Relaxed point defects in TiGe (Fm-3m)

Each is one defect in a periodic cell, named by the atoms that it adds and removes. Nearby atoms may have rearranged, and its site needn't be the most stable one. Unless it was free, the lattice is the bulk crystal's, which may come from another functional.

Ga in place of one Ti atom (GaGe27Ti26), relaxed in r2SCAN:
54
Lattice="-7.7616 0 7.7616 0 -7.7616 7.7616 15.5231 15.5231 -15.5231" pbc="T T T"
Ge 12.941 12.941 -12.941
Ti 10.349 10.349 -10.349
Ge 12.941 10.344 -10.344
Ge 10.344 12.941 -10.344
Ti 12.935 12.935 -10.349
Ge 7.762 7.762 -7.762
Ti 10.341 7.762 -7.762
Ge 12.916 7.762 -7.762
Ti 7.762 10.341 -7.762
Ge 10.342 10.342 -7.762
Ge 7.762 12.916 -7.762
Ti 5.174 5.174 -5.174
Ge 7.762 5.181 -5.181
Ti 10.349 5.174 -5.174
Ge 5.181 7.762 -5.181
Ti 7.762 7.762 -5.182
Ge 10.342 7.762 -5.181
Ti 5.174 10.349 -5.174
Ge 7.762 10.342 -5.181
Ge 2.582 2.582 -2.582
Ti 5.174 2.588 -2.588
Ge 7.762 2.58 -2.58
Ti 2.588 5.174 -2.588
Ge 5.179 5.179 -2.582
Ti 7.762 5.163 -2.598
Ge 2.58 7.762 -2.58
Ti 5.163 7.762 -2.598
Ge 7.762 7.762 -2.607
Ga 0 0 0
Ge 2.607 0 0
Ti 5.182 0 0
Ge 0 2.607 0
Ti 2.598 2.598 0
Ge 5.181 2.58 0
Ti 0 5.182 0
Ge 2.58 5.181 0
Ti 5.163 5.163 0
Ti 0 -2.598 2.598
Ge 2.582 -2.582 2.582
Ti -2.598 0 2.598
Ge 0 0 2.607
Ti 2.598 0 2.598
Ge -2.582 2.582 2.582
Ti 0 2.598 2.598
Ge 2.582 2.582 2.582
Ti 0 -5.163 5.163
Ge 0 -2.58 5.181
Ti -5.163 0 5.163
Ge -2.58 0 5.181
Ti 0 0 5.182
Ti -2.598 -5.163 7.762
Ti -5.163 -2.598 7.762
Ge -2.58 -2.58 7.762
Ti -5.174 -5.174 10.349

Ga in place of one Ge atom (GaGe26Ti27), relaxed in r2SCAN:
54
Lattice="-7.7616 0 7.7616 0 -7.7616 7.7616 15.5231 15.5231 -15.5231" pbc="T T T"
Ge 12.939 12.937 -12.934
Ti 10.353 10.351 -10.318
Ge 12.939 10.351 -10.348
Ge 10.354 12.937 -10.348
Ge 7.764 7.762 -7.762
Ti 10.353 7.763 -7.761
Ge 12.943 7.762 -7.762
Ti 7.765 10.351 -7.761
Ge 10.353 10.351 -7.757
Ge 7.764 12.941 -7.762
Ti 5.18 5.178 -5.173
Ge 7.767 5.176 -5.173
Ti 10.353 5.206 -5.173
Ge 5.178 7.765 -5.173
Ti 7.765 7.763 -5.173
Ge 10.353 7.767 -5.173
Ti 5.208 10.351 -5.173
Ge 7.769 10.351 -5.173
Ge 2.592 2.59 -2.588
Ti 5.18 2.59 -2.585
Ge 7.767 2.59 -2.587
Ti 2.592 5.178 -2.585
Ge 5.181 5.179 -2.583
Ti 7.77 5.174 -2.589
Ge 2.592 7.765 -2.587
Ti 5.176 7.768 -2.589
Ge 7.764 7.762 -2.584
Ti 0.008 0.006 0.005
Ge 2.592 0.003 0.003
Ti 5.176 0.006 0.005
Ge 0.005 2.59 0.003
Ti 2.592 2.59 -0.027
Ge 5.178 2.59 0.003
Ti 0.008 5.173 0.005
Ge 2.592 5.176 0.003
Ti 5.176 5.174 0.005
Ti 0.004 -2.584 2.589
Ge 2.592 -2.587 2.589
Ti -2.582 0.002 2.589
Ge 0.005 0.003 2.589
Ti 2.592 -0.026 2.589
Ge -2.585 2.59 2.589
Ti -0.024 2.59 2.589
Ga 2.592 2.59 2.589
Ti 0.004 -5.172 5.177
Ti -2.586 -2.588 5.173
Ge 0.003 -2.583 5.178
Ti -5.17 0.002 5.177
Ge -2.58 0.001 5.178
Ti 0.008 0.006 5.173
Ti -2.582 -5.172 7.762
Ti -5.17 -2.584 7.762
Ge -2.58 -2.583 7.761
Ti -5.169 -5.172 10.351
